Relaxed point defects in AgInTe2Sr4O12 (P-1)

Each is one defect in a periodic cell, named by the atoms that it adds and removes. Nearby atoms may have rearranged, and its site needn't be the most stable one. Unless it was free, the lattice is the bulk crystal's, which may come from another functional.

Ag in place of one O atom (Ag5In4O47Sr16Te8, charge -3), loosely relaxed in r2SCAN:
80
Lattice="-5.7073 9.9914 0.015 -11.5101 -0.0049 -0.0107 5.7006 -3.1999 9.5822" pbc="T T T"
Ag -11.586 9.719 0.303
Sr -8.056 8.099 0.719
Sr -11.595 3.008 0.864
O -12.483 7.733 0.905
O -7.662 1.236 1.008
Sr -5.819 3.184 0.982
O -5.72 8.076 1.147
O -1.862 0.788 1.162
O -9.914 6.45 1.198
O -3.299 3.101 1.336
O -6.684 5.564 1.355
Sr -14.646 8.575 1.404
O -12.494 5.144 1.561
O -3.997 6.16 1.556
O -9.262 3.377 1.683
O -10.256 0.862 1.827
O -4.472 0.793 1.901
Te -11.664 6.635 2.326
Te -2.871 1.684 2.521
Te -8.714 1.766 2.505
Te -5.576 6.678 2.458
Ag -10.051 8.622 2.601
O -1.306 2.718 3.11
O -7.081 2.683 3.22
Sr -8.561 5.164 3.241
Sr -2.837 4.825 3.323
O -8.201 0.109 3.418
O -7.138 7.263 3.382
O -13.248 6.995 3.63
O -4.57 7.905 3.589
O -10.94 5.254 3.831
O -5.289 5.268 3.775
Sr 0.033 0.149 3.932
Sr -5.865 0.529 3.919
O -2.386 0.477 3.889
O -4.053 2.536 3.935
O -9.711 2.242 4.08
In -11.427 3.462 4.712
In -3.045 -1.569 4.773
In -14.272 8.342 4.793
In -5.817 3.499 4.861
O -7.501 4.629 5.474
O -1.739 4.506 5.609
O -6.671 -1.054 5.759
O -0.316 1.86 5.918
Sr -11.534 6.583 5.911
Sr -5.745 6.796 5.877
O -1.441 -1.219 5.997
O 1.686 -0.608 5.992
O -4.246 -0.036 6.048
O -6.35 1.684 5.984
Sr -2.759 1.875 6.17
O -9.119 6.651 6.202
O -3.275 6.696 6.171
Sr -8.861 1.659 6.34
O -10.137 4.127 6.41
O -4.38 4.115 6.366
Te -5.818 0.094 7.117
Te -8.554 5.034 7.091
Te -2.829 5.084 7.093
Te -0.088 0.033 7.305
O -8.019 3.386 7.848
O -7.038 5.952 7.781
O -1.364 6 7.928
O -5.224 -1.406 8.128
O -7.47 0.164 8.053
O -2.309 3.526 8.085
Sr -2.73 -1.814 8.193
O -1.689 0.478 8.321
O -5.038 1.279 8.356
Sr 2.636 -1.807 8.488
O 0.197 -1.532 8.48
O 1.087 1.154 8.46
Sr -5.646 3.64 8.538
O -3.953 5.66 8.542
Sr 0.229 3.447 8.567
O -9.591 5.515 8.622
Ag -5.67 -3.139 9.476
Ag -8.43 1.852 9.548
Ag -3.059 1.703 9.558

Ag in place of one O atom (Ag5In4O47Sr16Te8, charge +2, atomic moments summing to 0.8 μB), loosely relaxed in r2SCAN:
80
Lattice="-5.7073 9.9914 0.015 -11.5101 -0.0049 -0.0107 5.7006 -3.1999 9.5822" pbc="T T T"
Ag -5.813 0.058 0.003
Ag -14.334 5.004 0.009
Ag -0.037 -0.005 0.059
Ag -7.668 6.142 0.686
Sr -5.743 3.092 0.897
Sr -11.757 3.154 0.93
O -1.923 1.14 1.037
O -7.677 1.318 0.985
O -6.345 8.134 1.236
O -4.248 6.337 1.311
Sr -14.328 8.506 1.301
O -12.471 5.556 1.429
O -11.789 8.22 1.389
Sr -8.892 8.802 1.371
O -9.828 6.363 1.48
O -3.359 3.403 1.592
O -10.209 0.816 1.736
O -4.514 0.97 1.775
O -9.4 3.42 1.841
Te -8.736 1.753 2.518
Te -2.951 1.801 2.515
Te -11.423 6.711 2.503
Te -5.717 6.725 2.498
O -1.323 2.632 3.225
O -7.142 2.701 3.207
O -8.221 0.079 3.409
Sr -2.784 5.029 3.395
O -2.555 0.138 3.489
O -4.552 7.889 3.504
Sr -8.651 5.008 3.604
O -13.008 7.201 3.57
Sr -5.769 0.111 3.703
Sr -0.041 0.15 3.692
O -5.307 5.2 3.69
O -7.224 7.175 3.71
O -10.326 7.857 3.67
O -11.1 5.267 3.786
O -3.984 2.398 4.045
O -9.79 2.21 4.093
In -8.631 -1.587 4.768
In -2.874 -1.57 4.807
In -11.497 3.362 4.778
In -5.734 3.363 4.804
O -7.384 4.427 5.645
O -1.694 4.409 5.635
O -6.226 1.494 5.799
O -0.461 1.525 5.83
O -1.088 -1.105 5.925
Sr -5.684 6.624 5.927
Sr -11.458 6.662 5.914
O -6.896 -1.109 5.975
O -4.234 -0.378 5.99
O 1.539 -0.376 5.969
O -8.941 6.635 6.044
O -3.192 6.663 6.065
Sr -8.67 1.784 6.298
Sr -2.928 1.827 6.273
O -10.067 4.157 6.288
O -4.367 4.159 6.397
Te -5.795 0.08 7.09
Te -0.033 0.083 7.074
Te -8.504 5.042 7.111
Te -2.773 5.044 7.135
O -7.026 5.961 7.863
O -1.266 5.962 7.859
O -7.35 0.42 8.135
O -1.64 0.387 8.053
O 0.967 1.298 8.139
O -4.782 1.37 8.055
O -2.304 3.444 8.097
O -8.107 3.474 8.091
Sr -2.838 -1.879 8.189
Sr 2.903 -1.76 8.221
O 0.425 -1.365 8.22
O -5.307 -1.346 8.269
Sr 0.278 3.712 8.482
O -9.63 5.701 8.519
O -3.876 5.698 8.55
Sr -5.622 3.645 8.692
Ag -3.182 0.844 9.505

Ag in place of one Sr atom (Ag5In4O48Sr15Te8, charge -1), loosely relaxed in r2SCAN:
80
Lattice="-5.7073 9.9914 0.015 -11.5101 -0.0049 -0.0107 5.7006 -3.1999 9.5822" pbc="T T T"
Ag -11.508 0.009 0.01
Ag -8.64 4.947 0.019
Ag -14.337 5.024 0.015
Ag -5.753 0.017 0.079
Sr -11.646 3.144 0.879
Sr -5.837 3.165 0.898
O -1.935 1.095 1.015
O -7.624 1.222 0.968
O -11.955 8.063 1.278
Sr -14.376 8.58 1.307
Sr -8.67 8.597 1.333
O -6.724 5.511 1.449
O -6.181 8.187 1.411
O -3.402 3.328 1.531
O -12.459 5.421 1.516
O -9.868 6.385 1.498
O -4.136 6.403 1.466
O -9.269 3.338 1.578
O -10.156 0.782 1.748
O -4.506 0.875 1.874
Te -8.681 1.761 2.466
Te -2.95 1.755 2.506
Te -11.457 6.7 2.508
Te -5.699 6.71 2.515
O -1.276 2.606 3.161
O -7.148 2.782 3.159
Sr -8.539 4.991 3.334
Sr -2.815 4.967 3.349
O -8.195 0.125 3.453
O -2.471 0.127 3.503
Ag -5.843 0.074 3.567
O -13.028 7.104 3.613
O -10.397 7.917 3.635
Sr -0.004 0.134 3.681
O -7.247 7.152 3.658
O -4.58 7.877 3.66
O -5.292 5.249 3.761
O -11.003 5.274 3.801
O -9.767 2.295 4.02
O -3.847 2.538 4.054
In -5.742 3.314 4.746
In -8.584 -1.577 4.756
In -2.939 -1.568 4.764
In -11.492 3.385 4.765
O -7.467 4.412 5.59
O -1.709 4.447 5.598
O -6.21 1.437 5.731
O -0.475 1.534 5.817
O 1.521 -0.347 5.939
Sr -11.473 6.624 5.921
Sr -5.715 6.643 5.914
O -1.151 -1.089 5.952
O -6.944 -1.19 6.086
O -4.157 -0.432 6.118
O -8.985 6.664 6.077
O -3.224 6.685 6.103
Sr -8.679 1.806 6.257
Sr -2.947 1.793 6.283
O -10.155 4.131 6.381
O -4.422 4.167 6.375
Te -5.799 0.074 7.069
Te -0.035 0.091 7.077
Te -8.549 5.039 7.104
Te -2.813 5.044 7.114
O -1.306 5.933 7.871
O -7.064 5.967 7.852
O -8.071 3.46 8.042
O -1.587 0.428 8.133
O -7.361 0.46 8.105
O 0.999 1.313 8.107
O -4.795 1.352 8.071
O -2.364 3.454 8.056
Sr -2.872 -1.747 8.216
Sr 2.921 -1.747 8.233
O 0.437 -1.376 8.197
O -5.348 -1.335 8.282
O -9.657 5.653 8.542
O -3.905 5.68 8.559
Sr -5.642 3.648 8.677
Sr 0.08 3.633 8.702

Ag in place of one Te atom (Ag5In4O48Sr16Te7, charge -3, atomic moments summing to 1.9 μB), loosely relaxed in r2SCAN:
80
Lattice="-5.7073 9.9914 0.015 -11.5101 -0.0049 -0.0107 5.7006 -3.1999 9.5822" pbc="T T T"
Ag -2.896 4.886 0.034
O -7.329 0.856 0.928
Sr -6.012 3.03 0.922
Sr -11.421 3.093 0.921
O -1.877 1.207 0.978
O -8.964 3.376 1.045
O -10.287 0.805 1.343
O -11.936 8.118 1.411
O -6.266 8.075 1.371
Sr -8.693 8.544 1.428
Sr -14.399 8.712 1.36
O -12.43 5.437 1.493
O -6.641 5.401 1.503
O -9.879 6.362 1.516
O -4.117 6.442 1.539
O -3.548 3.294 1.57
O -4.384 0.743 1.816
Ag -8.657 1.736 2.391
Te -2.916 1.741 2.492
Te -11.442 6.689 2.557
Te -5.73 6.685 2.556
O -1.327 2.698 3.139
O -6.809 2.712 3.231
Sr -8.551 4.689 3.192
Sr -2.799 4.952 3.252
O -8.46 -0.128 3.544
O -2.344 0.106 3.454
Sr -6.054 0.208 3.515
Sr 0.235 0.343 3.591
O -7.358 7.013 3.63
O -10.377 7.963 3.648
O -13 7.054 3.694
O -4.766 7.91 3.706
O -10.964 5.321 3.83
O -5.201 5.319 3.867
O -9.942 2.561 4.002
O -3.865 2.36 4.073
In -2.88 -1.567 4.779
In -5.688 3.408 4.78
In -0.059 3.464 4.845
In -2.922 8.303 4.829
O -1.804 4.527 5.546
O -7.576 4.394 5.592
O -6.237 1.527 5.791
O -0.539 1.55 5.812
O -1.138 -1.068 5.911
O -4.284 -0.364 5.94
O 1.481 -0.305 5.946
Sr -5.871 6.672 5.924
O -6.961 -1.101 5.955
Sr -11.381 6.742 5.96
Sr -8.729 1.849 6.067
O -3.4 6.691 6.193
O -8.887 6.774 6.232
Sr -2.967 1.76 6.306
O -4.414 4.077 6.462
O -10.272 4.307 6.452
Te -5.851 0.095 7.041
Te -0.064 0.105 7.053
Te -8.581 5.049 7.141
Te -2.83 5.049 7.12
O -1.368 6.065 7.786
O -6.974 5.736 7.884
O 0.975 1.354 8.047
O -8.256 3.397 8.041
O -2.178 3.483 7.986
O -1.614 0.402 8.107
O -7.408 0.487 8.065
O -4.798 1.278 8.106
O -5.462 -1.389 8.162
O 0.452 -1.35 8.173
Sr 2.915 -1.686 8.252
Sr -3.028 -1.669 8.634
O -3.873 5.537 8.65
O -9.611 5.723 8.602
Sr -5.798 3.552 8.739
Sr 0.226 3.603 8.77
Ag -2.847 1.996 9.515
Ag -5.636 6.736 9.516
Ag -0.159 6.693 9.565

Ag in place of one Te atom (Ag5In4O48Sr16Te7, charge -1), loosely relaxed in r2SCAN:
80
Lattice="-5.7073 9.9914 0.015 -11.5101 -0.0049 -0.0107 5.7006 -3.1999 9.5822" pbc="T T T"
Ag -2.875 4.952 0.023
Sr -11.447 3.137 0.911
Sr -5.949 3.119 0.928
O -7.334 0.895 0.988
O -1.793 1.165 1.005
O -8.885 3.322 1.127
O -10.186 0.835 1.34
Sr -14.383 8.614 1.342
O -6.7 5.488 1.45
O -11.917 8.111 1.363
O -6.18 8.167 1.398
Sr -8.656 8.507 1.4
O -3.472 3.27 1.518
O -12.456 5.44 1.49
O -9.88 6.306 1.476
O -4.129 6.405 1.533
O -4.358 0.725 1.743
Ag -8.636 1.714 2.373
Te -2.903 1.721 2.475
Te -11.442 6.68 2.528
Te -5.725 6.705 2.544
O -6.887 2.691 3.207
O -1.331 2.683 3.166
Sr -8.539 4.758 3.244
Sr -2.813 4.946 3.278
O -8.431 -0.076 3.497
O -2.374 0.105 3.468
Sr -5.972 0.197 3.542
Sr 0.185 0.287 3.586
O -7.342 7.062 3.615
O -10.36 7.938 3.598
O -13.002 7.085 3.661
O -4.718 7.884 3.724
O -10.985 5.301 3.811
O -5.261 5.284 3.816
O -9.905 2.511 3.913
O -3.937 2.342 4.011
In -2.902 -1.578 4.785
In -5.73 3.398 4.786
In -0.039 3.442 4.815
In -2.895 8.338 4.83
O -7.549 4.445 5.606
O -1.788 4.492 5.612
O -6.252 1.537 5.809
O -0.5 1.542 5.808
O -4.293 -0.336 5.916
Sr -5.822 6.664 5.933
O -6.953 -1.103 5.97
O -1.176 -1.079 5.964
O 1.476 -0.34 5.977
Sr -11.464 6.689 5.955
Sr -8.745 1.838 6.113
O -3.332 6.706 6.207
O -8.977 6.754 6.205
Sr -2.96 1.792 6.256
O -4.437 4.13 6.439
O -10.251 4.241 6.42
Te -5.833 0.094 7.051
Te -0.079 0.101 7.074
Te -8.607 5.061 7.137
Te -2.851 5.057 7.158
O -7.061 5.869 7.916
O -1.36 6.003 7.893
O -8.21 3.43 8.032
O -7.375 0.468 8.1
O -1.639 0.452 8.121
O -4.772 1.289 8.11
O 0.969 1.321 8.089
O -2.31 3.471 8.072
O -5.39 -1.38 8.181
O 0.378 -1.364 8.22
Sr 2.867 -1.669 8.303
Sr -2.937 -1.72 8.496
O -3.939 5.61 8.645
O -9.675 5.689 8.604
Sr -5.778 3.568 8.698
Sr 0.148 3.602 8.744
Ag -2.906 1.87 9.531
Ag -5.702 6.756 9.564
Ag -0.073 6.765 9.582

Ag in place of one Te atom (Ag5In4O48Sr16Te7, charge -2, atomic moments summing to 1 μB), loosely relaxed in r2SCAN:
80
Lattice="-5.7073 9.9914 0.015 -11.5101 -0.0049 -0.0107 5.7006 -3.1999 9.5822" pbc="T T T"
Ag -2.896 4.895 0.033
O -7.334 0.866 0.943
Sr -5.978 3.049 0.944
Sr -11.45 3.097 0.917
O -1.863 1.209 0.977
O -8.909 3.286 1.136
O -10.288 0.796 1.325
Sr -14.381 8.658 1.341
O -11.894 8.118 1.367
O -6.258 8.094 1.367
Sr -8.7 8.533 1.409
O -12.443 5.446 1.482
O -6.674 5.417 1.496
O -9.868 6.314 1.495
O -4.132 6.429 1.52
O -3.523 3.302 1.574
O -4.386 0.755 1.799
Ag -8.663 1.707 2.383
Te -2.914 1.741 2.489
Te -11.435 6.689 2.532
Te -5.73 6.691 2.545
O -1.318 2.688 3.143
O -6.82 2.706 3.244
Sr -8.54 4.709 3.249
Sr -2.795 4.967 3.267
O -2.356 0.104 3.448
O -8.454 -0.052 3.502
Sr -6.012 0.212 3.539
Sr 0.199 0.331 3.592
O -7.34 7.032 3.635
O -13.009 7.112 3.647
O -10.36 7.95 3.617
O -4.734 7.922 3.684
O -10.992 5.322 3.821
O -5.211 5.324 3.851
O -9.927 2.552 3.977
O -3.872 2.355 4.066
In -2.881 -1.569 4.776
In -5.683 3.414 4.781
In -0.056 3.457 4.836
In -2.919 8.339 4.814
O -7.563 4.4 5.607
O -1.798 4.511 5.574
O -6.213 1.546 5.827
O -0.533 1.552 5.821
O -6.966 -1.078 5.936
O -1.151 -1.064 5.933
O -4.286 -0.366 5.936
Sr -5.851 6.675 5.93
O 1.482 -0.311 5.95
Sr -11.409 6.735 5.953
Sr -8.721 1.852 6.085
O -3.371 6.695 6.179
O -8.908 6.767 6.219
Sr -2.969 1.773 6.303
O -10.265 4.294 6.435
O -4.421 4.094 6.458
Te -5.839 0.091 7.05
Te -0.071 0.107 7.064
Te -8.59 5.052 7.141
Te -2.839 5.055 7.134
O -1.365 6.05 7.812
O -6.998 5.77 7.894
O -8.257 3.409 8.05
O -2.242 3.484 8.039
O -1.625 0.419 8.13
O -7.388 0.484 8.081
O -4.766 1.245 8.145
O 0.978 1.341 8.059
O -5.458 -1.411 8.155
O 0.427 -1.357 8.186
Sr 2.902 -1.684 8.25
Sr -3.007 -1.703 8.572
O -3.9 5.583 8.64
O -9.631 5.724 8.6
Sr -5.796 3.549 8.706
Sr 0.198 3.598 8.752
Ag -5.668 6.752 9.524
Ag -2.866 1.895 9.552
Ag -0.154 6.7 9.571

Ag in place of one In atom (Ag5In3O48Sr16Te8, charge -2), loosely relaxed in r2SCAN:
80
Lattice="-5.7073 9.9914 0.015 -11.5101 -0.0049 -0.0107 5.7006 -3.1999 9.5822" pbc="T T T"
Ag -5.756 -0.002 -0.006
Ag -8.61 4.99 0.001
O -7.634 1.22 0.948
Sr -11.631 3.118 0.885
Sr -5.84 3.16 0.901
O -1.936 1.157 0.969
O -11.923 8.128 1.327
O -6.258 8.106 1.296
O -12.434 5.432 1.398
O -9.859 6.37 1.448
Sr -8.678 8.581 1.356
O -9.229 3.376 1.548
O -6.751 5.435 1.473
O -4.168 6.372 1.451
Sr -14.412 8.546 1.458
O -3.449 3.35 1.594
O -10.234 0.878 1.726
O -4.481 0.826 1.81
Te -8.705 1.79 2.436
Te -2.955 1.746 2.482
Te -11.433 6.661 2.462
Te -5.754 6.694 2.481
O -1.336 2.637 3.179
O -7.093 2.712 3.163
Sr -8.556 4.965 3.331
O -8.257 0.216 3.391
Sr -2.824 5.031 3.352
O -2.451 0.109 3.464
O -12.923 7.065 3.561
O -7.337 7.116 3.602
O -10.327 7.884 3.599
O -4.746 7.87 3.579
Sr -5.854 0.07 3.721
Sr 0.06 0.153 3.749
O -10.991 5.215 3.741
O -5.299 5.246 3.771
O -3.999 2.341 4.029
O -9.774 2.374 4.008
Ag 2.85 -1.599 4.789
In -5.759 3.391 4.791
In -0.004 3.394 4.796
In -8.612 8.389 4.799
O -7.518 4.442 5.556
O -1.745 4.407 5.577
O -6.221 1.536 5.81
O -0.527 1.568 5.841
Sr -11.577 6.63 5.834
Sr -5.666 6.71 5.861
O -6.772 -1.088 6.007
O -1.189 -1.101 5.983
O -4.18 -0.331 5.982
O 1.407 -0.281 6.026
O -9.065 6.675 6.118
Sr -8.695 1.756 6.233
O -3.261 6.567 6.188
Sr -2.961 1.82 6.255
O -10.182 4.148 6.404
O -4.426 4.074 6.42
Te -5.764 0.091 7.102
Te -0.086 0.124 7.121
Te -8.564 5.039 7.101
Te -2.814 4.995 7.148
O -7.039 5.959 7.776
O -1.285 5.907 7.857
O -8.071 3.436 7.993
O -2.294 3.411 8.041
Sr 2.892 -1.762 8.122
O -7.351 0.413 8.131
O -1.661 0.416 8.133
O -4.769 1.352 8.108
Sr -2.839 -1.796 8.224
O 0.915 1.354 8.186
O -5.259 -1.319 8.289
O 0.403 -1.342 8.259
O -9.585 5.629 8.612
O -3.886 5.569 8.634
Sr -5.678 3.627 8.684
Sr 0.111 3.667 8.699
Ag 5.699 -3.199 9.58
Ag 2.846 1.794 9.589

Sr in place of one O atom (Ag4In4O47Sr17Te8, charge +2), loosely relaxed in r2SCAN:
80
Lattice="-5.7073 9.9914 0.015 -11.5101 -0.0049 -0.0107 5.7006 -3.1999 9.5822" pbc="T T T"
Ag 0.041 -0.013 0.185
Sr -7.949 5.639 0.3
Sr -5.768 2.936 1.05
Sr -12.124 3.19 0.981
O -7.637 1.05 1.084
O -1.923 1.064 1.112
O -6.442 7.916 1.079
Sr -14.258 8.495 1.311
O -12.532 5.631 1.386
O -4.135 6.429 1.372
O -11.764 8.245 1.375
O -9.86 6.326 1.473
Sr -8.77 8.709 1.477
O -3.325 3.318 1.598
O -10.275 1.4 1.691
O -8.446 3.587 1.688
O -4.495 0.864 1.877
Te -5.761 6.612 2.441
Te -8.622 1.836 2.531
Te -11.449 6.732 2.482
Te -2.96 1.739 2.595
O -6.948 2.378 3.346
O -1.342 2.63 3.288
Sr -2.817 5.073 3.333
O -8.541 0.101 3.454
O -13.045 7.295 3.538
O -4.699 7.882 3.513
O -2.461 0.142 3.577
Sr -5.937 0.034 3.691
Sr 0.065 0.232 3.657
Sr -8.715 5.087 3.714
O -11.159 5.271 3.717
O -7.342 7.222 3.654
O -10.346 7.829 3.665
O -5.214 5.184 3.864
O -9.658 2.587 4.011
O -3.966 2.376 4.087
In -2.885 -1.544 4.817
In -0.045 3.428 4.833
In -2.945 8.367 4.818
In -5.683 3.372 4.856
O -1.68 4.643 5.524
O -7.394 4.406 5.671
O -6.285 1.501 5.824
O -0.465 1.535 5.809
Sr -5.767 6.668 5.82
O -4.328 -0.37 5.906
Sr -11.435 6.716 5.912
O -6.982 -1.103 5.987
O 1.443 -0.355 5.977
O -1.225 -1.054 6.143
O -8.883 6.664 6.061
Sr -2.929 1.766 6.244
O -3.33 6.723 6.171
Sr -8.715 1.812 6.253
O -10.099 4.264 6.276
O -4.312 4.102 6.454
Te -5.845 0.09 7.061
Te -8.498 5.065 7.119
Te -2.741 5.071 7.105
Te -0.06 0.153 7.155
O -1.281 6.067 7.822
O -2.07 3.461 7.857
O -6.97 5.924 7.868
O -4.779 1.416 7.979
O 0.976 1.426 8.091
O -8.192 3.489 8.099
Sr -2.649 -1.933 8.211
O -7.371 0.426 8.161
Sr 2.915 -1.796 8.252
O -5.272 -1.291 8.256
O 0.439 -1.27 8.329
O -1.584 0.529 8.294
Sr 0.373 3.853 8.542
O -9.578 5.792 8.533
Sr -5.703 3.663 8.661
O -3.779 5.509 8.656
Ag -3.881 0.263 9.514
Ag -5.602 6.798 9.535
Ag 2.732 1.785 9.584

Sr in place of one O atom (Ag4In4O47Sr17Te8, charge +4), loosely relaxed in r2SCAN:
80
Lattice="-5.7073 9.9914 0.015 -11.5101 -0.0049 -0.0107 5.7006 -3.1999 9.5822" pbc="T T T"
Ag -9.731 2.896 0.029
Sr -8.366 5.349 0.029
Ag -11.412 0.139 0.088
Ag -3.053 5.087 0.052
O -7.646 1.081 1.076
O -1.82 1.062 1.112
Sr -5.751 2.981 1.083
O -6.867 6.972 1.102
Sr -12.142 3.458 1.155
Sr -14.145 8.572 1.218
O -12.742 5.841 1.406
O -10.029 6.293 1.395
O -4.272 6.665 1.402
Sr -8.835 8.634 1.388
O -3.211 3.336 1.548
O -11.708 8.369 1.516
O -8.536 3.552 1.726
O -4.439 0.882 1.822
O -10.287 1.298 1.791
Te -11.497 6.767 2.512
Te -2.911 1.73 2.554
Te -8.609 1.806 2.576
Te -5.722 6.792 2.58
O -5.559 5.04 3.225
O -6.923 2.339 3.355
O -1.359 2.617 3.369
Sr -2.854 5.07 3.418
O -8.476 0.068 3.45
O -2.443 0.112 3.534
O -11.227 5.181 3.582
Sr -5.859 0.031 3.689
Sr -8.762 5.102 3.686
O -7.216 7.165 3.7
O -12.999 7.298 3.659
O -10.25 7.723 3.691
O -4.68 7.861 3.747
Sr 0.101 0.312 3.781
O -3.981 2.466 3.986
O -9.639 2.545 4.066
In -2.872 -1.51 4.832
In -5.735 3.353 4.822
In -8.644 -1.544 4.866
In -0.019 3.461 4.861
O -1.625 4.733 5.543
O -7.378 4.437 5.662
O -4.298 -0.242 5.796
O -6.222 1.601 5.942
O -0.421 1.594 5.872
O -6.928 -1.007 6.025
O -1.134 -1.033 6.04
O 1.515 -0.291 6.024
Sr -5.703 6.679 5.994
Sr -11.41 6.766 5.998
Sr -2.897 1.813 6.121
O -8.816 6.691 6.054
O -4.33 4.288 6.211
O -3.262 6.807 6.215
Sr -8.668 1.824 6.308
O -10.102 4.306 6.263
Te -5.734 0.137 7.083
Te -8.526 5.074 7.121
Te -2.743 5.119 7.09
Te -0.021 0.166 7.161
O -2.153 3.469 7.782
O -6.988 5.869 7.935
O -1.3 6.054 7.939
O -5.123 -1.413 8.018
Sr -2.453 -1.938 8.134
O -4.598 1.355 8.074
O -8.234 3.497 8.107
O -1.579 0.475 8.223
O 0.99 1.408 8.165
Sr 2.955 -1.684 8.32
O 0.426 -1.313 8.285
O -7.187 0.449 8.28
Sr 0.248 3.828 8.526
O -9.628 5.808 8.514
Sr -5.751 3.61 8.6
O -3.878 5.46 8.584
Ag 0.134 -3.183 9.537

Sr in place of one O atom (Ag4In4O47Sr17Te8, charge +3, atomic moments summing to 0.8 μB), loosely relaxed in r2SCAN:
80
Lattice="-5.7073 9.9914 0.015 -11.5101 -0.0049 -0.0107 5.7006 -3.1999 9.5822" pbc="T T T"
Ag 0.018 -0.016 0.163
Sr -7.941 5.623 0.308
Sr -5.748 2.925 1.037
Sr -12.117 3.195 0.982
O -7.627 1.047 1.073
O -1.907 1.044 1.116
O -6.495 7.828 1.09
Sr -14.223 8.498 1.284
O -12.558 5.646 1.39
O -4.222 6.377 1.372
O -11.738 8.248 1.382
O -9.864 6.307 1.474
Sr -8.835 8.712 1.45
O -3.298 3.308 1.584
O -10.26 1.386 1.681
O -8.425 3.587 1.697
O -4.485 0.863 1.877
Te -8.608 1.827 2.525
Te -11.449 6.727 2.485
Te -5.733 6.717 2.516
Te -2.948 1.732 2.593
O -6.933 2.368 3.343
O -1.336 2.621 3.293
Sr -2.809 5.049 3.347
O -8.517 0.096 3.442
O -13.046 7.296 3.535
O -4.671 7.943 3.519
O -2.455 0.129 3.576
O -7.304 7.175 3.648
Sr -5.917 0.029 3.7
Sr 0.086 0.299 3.683
Sr -8.739 5.059 3.737
O -5.306 5.2 3.746
O -11.176 5.262 3.714
O -10.324 7.812 3.67
O -9.656 2.57 4.007
O -3.959 2.407 4.073
In 2.801 -1.589 4.82
In -2.881 -1.54 4.822
In -0.043 3.429 4.833
In -5.703 3.352 4.85
O -1.675 4.635 5.537
O -7.379 4.406 5.689
O -6.275 1.496 5.828
O -0.464 1.554 5.831
O -4.314 -0.374 5.923
Sr -11.43 6.715 5.923
Sr -5.752 6.657 5.898
O -6.965 -1.105 6.003
O 1.451 -0.337 5.971
O -1.212 -1.061 6.123
O -8.866 6.663 6.05
O -3.311 6.734 6.143
Sr -2.931 1.771 6.239
Sr -8.707 1.814 6.266
O -10.091 4.267 6.26
O -4.34 4.16 6.391
Te -5.832 0.094 7.074
Te -8.509 5.067 7.126
Te -2.754 5.084 7.096
Te -0.055 0.15 7.154
O -1.287 6.055 7.838
O -2.132 3.467 7.872
O -6.995 5.923 7.899
O -4.764 1.42 7.987
O 0.982 1.412 8.108
O -8.215 3.496 8.117
Sr -2.666 -1.92 8.204
O -7.361 0.436 8.165
Sr 2.92 -1.782 8.257
O -5.271 -1.285 8.273
O 0.441 -1.287 8.307
O -1.58 0.525 8.288
Sr 0.346 3.828 8.498
O -9.616 5.792 8.522
O -3.817 5.537 8.62
Sr -5.706 3.655 8.652
Ag 0.088 -3.181 9.524
Ag -3.878 0.255 9.53
Ag 2.748 1.791 9.585

Sr in place of one Ag atom (Ag3In4O48Sr17Te8, charge +1), loosely relaxed in r2SCAN:
80
Lattice="-5.7073 9.9914 0.015 -11.5101 -0.0049 -0.0107 5.7006 -3.1999 9.5822" pbc="T T T"
Sr -11.686 3.107 0.906
Sr -5.752 3.094 0.933
O -1.857 1.098 1.029
O -7.618 1.157 1.021
Sr -14.41 8.548 1.325
Sr -8.67 8.611 1.33
O -6.213 8.125 1.376
O -11.926 8.164 1.38
O -3.354 3.325 1.522
O -6.754 5.439 1.484
O -12.474 5.48 1.458
O -9.892 6.383 1.455
O -4.169 6.359 1.458
O -9.213 3.331 1.567
O -10.206 0.834 1.733
O -4.449 0.853 1.729
Te -8.711 1.741 2.479
Te -2.936 1.739 2.473
Te -11.459 6.699 2.502
Te -5.723 6.68 2.51
O -7.109 2.637 3.203
O -1.34 2.615 3.222
Sr -2.81 4.995 3.316
Sr -8.578 4.959 3.442
O -8.277 0.089 3.461
O -2.522 0.11 3.491
O -13.014 7.137 3.627
O -7.267 7.111 3.648
O -10.363 7.876 3.638
O -4.611 7.866 3.635
Sr -5.801 0.128 3.657
Sr -0.023 0.122 3.673
O -5.286 5.247 3.772
O -11.035 5.26 3.765
O -9.766 2.344 4.016
O -4.032 2.367 3.967
In -11.513 3.391 4.785
In -5.757 3.392 4.791
In -8.611 8.388 4.798
In -2.857 8.389 4.804
O -7.483 4.419 5.613
O -1.748 4.448 5.562
O -6.23 1.538 5.809
O -0.48 1.525 5.814
O -6.905 -1.082 5.944
O -1.153 -1.091 5.943
O -4.249 -0.326 5.931
Sr -11.489 6.664 5.908
Sr -5.721 6.655 5.922
O 1.499 -0.353 5.954
Sr -2.938 1.826 6.137
O -8.991 6.677 6.092
O -3.245 6.694 6.122
Sr -8.706 1.791 6.261
O -4.405 4.144 6.378
O -10.175 4.173 6.358
Te -5.794 0.104 7.069
Te -0.057 0.086 7.079
Te -8.579 5.046 7.109
Te -2.805 5.042 7.102
O -1.312 5.957 7.844
O -7.067 5.931 7.855
O -2.293 3.452 8.007
O -7.347 0.425 8.122
O -1.625 0.403 8.123
O -4.762 1.344 8.098
O 0.959 1.307 8.12
O -8.165 3.459 8.058
O 0.41 -1.377 8.203
O -5.302 -1.341 8.203
Sr -2.845 -1.826 8.254
Sr 2.895 -1.763 8.255
Sr -5.766 3.69 8.646
O -3.896 5.62 8.563
O -9.658 5.689 8.552
Sr 0.176 3.678 8.675
Ag -8.662 1.789 9.576
Sr -2.906 1.796 9.58
Ag -5.758 6.788 9.587
Ag -0.007 6.79 9.594
